Relaxed structures from a DFT study of Ge on Al's site next to interstitial H in Al2O3 (R-3c)

They can include metastable forms, forms that only their symmetry keeps from distorting, and reference structures, such as a clean host or a free molecule. Many lattices were held, and may come from another functional. Learned potentials proposed many of the starting structures, and made any amorphous part.

A supercell with the defect (75 Al, 1 Ge, 1 H and 114 O atoms, charge +1, net moment 1 μB), relaxed in HSE06:
191
Lattice="4.7596 10.9917 -4.3321 7.1393 -9.6178 -4.3321 -11.8989 -1.374 -4.3321" pbc="T T T"
Al 0.025 0.013 -11.094
Al 0.035 -2.796 -10.629
Al -2.361 1.43 -10.625
Al 2.387 1.377 -10.586
O -3.146 -2.951 -9.795
O 1.659 -2.867 -9.753
O -0.651 -1.277 -9.781
O -3.352 0.107 -9.807
O -3.109 2.878 -9.758
O -3.109 5.388 -9.75
O -3.106 -5.406 -9.745
O -0.923 -4.119 -9.743
O 4.031 -1.263 -9.747
O 1.462 0.005 -9.743
O 6.217 -0.002 -9.738
O -0.731 1.248 -9.737
O 4.032 1.261 -9.745
O 1.649 2.858 -9.745
O -0.924 4.111 -9.747
Ge -2.326 -1.365 -9.07
Al -4.764 -5.501 -8.916
Al 0.008 -5.501 -8.904
Al 2.383 -1.381 -8.908
Al 7.142 -1.384 -8.918
Al 0.002 2.749 -8.898
Al -4.756 2.778 -8.912
Al 4.757 2.752 -8.909
Al -2.389 6.864 -8.895
Al -4.825 0.081 -8.517
Al -4.756 -8.24 -8.432
Al -2.372 -4.158 -8.417
Al 2.382 -4.126 -8.427
Al 0.04 0.029 -8.393
Al 4.752 -0.002 -8.426
Al 9.526 -0.001 -8.432
Al -2.374 4.122 -8.425
Al 2.378 4.122 -8.42
Al -4.755 8.244 -8.426
O -3.834 -9.611 -7.583
O -1.651 -8.358 -7.579
O -6.407 -8.344 -7.585
O -4.03 -6.76 -7.579
O 0.732 -6.76 -7.582
O -6.213 -5.493 -7.582
O -1.452 -5.511 -7.579
O 3.302 -5.497 -7.588
O -4.03 -4.238 -7.588
O 0.732 -4.239 -7.583
O 5.485 -4.235 -7.584
O -6.421 -2.647 -7.567
O 3.106 -2.637 -7.585
O 7.859 -2.644 -7.601
O 0.919 -1.379 -7.583
O 5.677 -1.373 -7.58
O 10.443 -1.378 -7.575
O -6.424 -0.098 -7.589
O 3.106 -0.113 -7.579
O 7.873 -0.111 -7.578
O -4.033 1.481 -7.595
O 0.742 1.499 -7.571
O 5.483 1.487 -7.589
O 10.253 1.485 -7.571
O -6.214 2.748 -7.583
O -1.456 2.748 -7.58
O 3.302 2.749 -7.58
O 8.063 2.767 -7.614
O -4.026 4.006 -7.586
O 0.727 4.012 -7.582
O 5.483 4.016 -7.588
O -6.402 5.6 -7.588
O -1.652 5.606 -7.583
O 3.105 5.609 -7.581
O -3.835 6.868 -7.582
O 0.922 6.87 -7.577
O -6.404 8.128 -7.59
O -1.65 8.132 -7.577
O -4.031 9.73 -7.579
O -1.664 -2.686 -7.516
O -1.605 -0.09 -7.514
O -4.066 -1.256 -7.353
Al 9.513 -2.777 -6.765
Al 7.133 1.396 -6.803
Al -7.148 -6.852 -6.743
Al -2.376 -6.878 -6.735
Al 2.381 -6.863 -6.74
Al -4.821 -2.872 -6.689
Al 0.024 -2.766 -6.724
Al 4.75 -2.756 -6.744
Al -7.145 1.382 -6.735
Al -2.38 1.39 -6.727
Al 2.388 1.376 -6.73
Al -4.743 5.487 -6.741
Al -0.002 5.494 -6.739
Al 4.758 5.5 -6.745
Al -2.383 9.617 -6.736
H -4.532 -0.842 -6.583
Al -4.755 -5.538 -6.255
Al -0.001 -5.502 -6.254
Al 4.76 -5.494 -6.263
Al -7.167 -1.368 -6.25
Al 2.383 -1.371 -6.257
Al 7.103 -1.383 -6.288
Al -9.52 2.735 -6.257
Al -4.765 2.744 -6.259
Al 4.742 2.762 -6.267
Al -2.379 6.868 -6.255
Al 2.379 6.867 -6.257
Al 7.138 6.875 -6.263
Al 2.378 -9.615 -6.225
Al -2.319 -1.388 -6.229
Al 0.004 2.751 -6.249
O 4.034 -9.73 -5.408
O 1.649 -8.127 -5.413
O 6.41 -8.132 -5.414
O -0.925 -6.872 -5.415
O 3.838 -6.862 -5.425
O -3.109 -5.609 -5.417
O 1.651 -5.605 -5.418
O 6.41 -5.609 -5.417
O -5.492 -4.035 -5.403
O -0.721 -4.018 -5.403
O 4.029 -4.01 -5.419
O -8.062 -2.749 -5.41
O -3.32 -2.747 -5.412
O 1.464 -2.749 -5.417
O 6.21 -2.75 -5.418
O -10.245 -1.485 -5.413
O -5.516 -1.468 -5.376
O -0.706 -1.492 -5.395
O 4.034 -1.484 -5.415
O -7.871 0.116 -5.411
O -3.117 0.097 -5.4
O 1.655 0.113 -5.413
O 6.427 0.121 -5.408
O -10.443 1.369 -5.414
O -5.676 1.366 -5.41
O -0.921 1.38 -5.399
O 3.842 1.375 -5.416
O -7.864 2.635 -5.416
O -3.113 2.628 -5.418
O 1.655 2.636 -5.412
O 6.391 2.67 -5.438
O -5.486 4.231 -5.42
O -0.731 4.232 -5.415
O 4.026 4.239 -5.417
O -3.3 5.491 -5.419
O 1.455 5.494 -5.417
O 6.214 5.504 -5.419
O -0.732 6.756 -5.421
O 4.029 6.761 -5.416
O 1.655 8.356 -5.415
O 6.413 8.356 -5.419
O 3.838 9.62 -5.414
Al 4.756 -8.235 -4.59
Al -2.378 -4.125 -4.57
Al 2.379 -4.12 -4.575
Al -9.52 0 -4.571
Al 0.01 0.006 -4.562
Al 4.753 -0.003 -4.571
Al -2.382 4.118 -4.575
Al 2.377 4.123 -4.574
Al 4.764 8.245 -4.59
Al -4.765 0.027 -4.495
Al 2.373 -6.855 -4.102
Al 4.751 -2.753 -4.098
Al -4.754 -2.744 -4.056
Al 0.003 -2.749 -4.08
Al -7.145 1.377 -4.087
Al -2.371 1.375 -4.083
Al 2.381 1.378 -4.088
Al -0.006 5.487 -4.098
Al 4.759 5.491 -4.1
O 3.106 -5.377 -3.255
O -1.654 -2.858 -3.25
O 3.107 -2.858 -3.252
O 0.922 4.12 -3.25
O 3.113 5.376 -3.254
O 0.923 -4.119 -3.248
O -4.034 -1.257 -3.229
O 0.731 -1.261 -3.243
O -6.219 0.01 -3.23
O -1.456 0 -3.244
O 3.303 0 -3.247
O -4.024 1.265 -3.235
O 0.732 1.262 -3.245
O -1.651 2.861 -3.249
O 3.108 2.86 -3.247
Al -2.375 -1.373 -2.404
Al 2.377 -1.376 -2.407
Al 0 2.749 -2.411
Al 0.004 0.002 -1.922
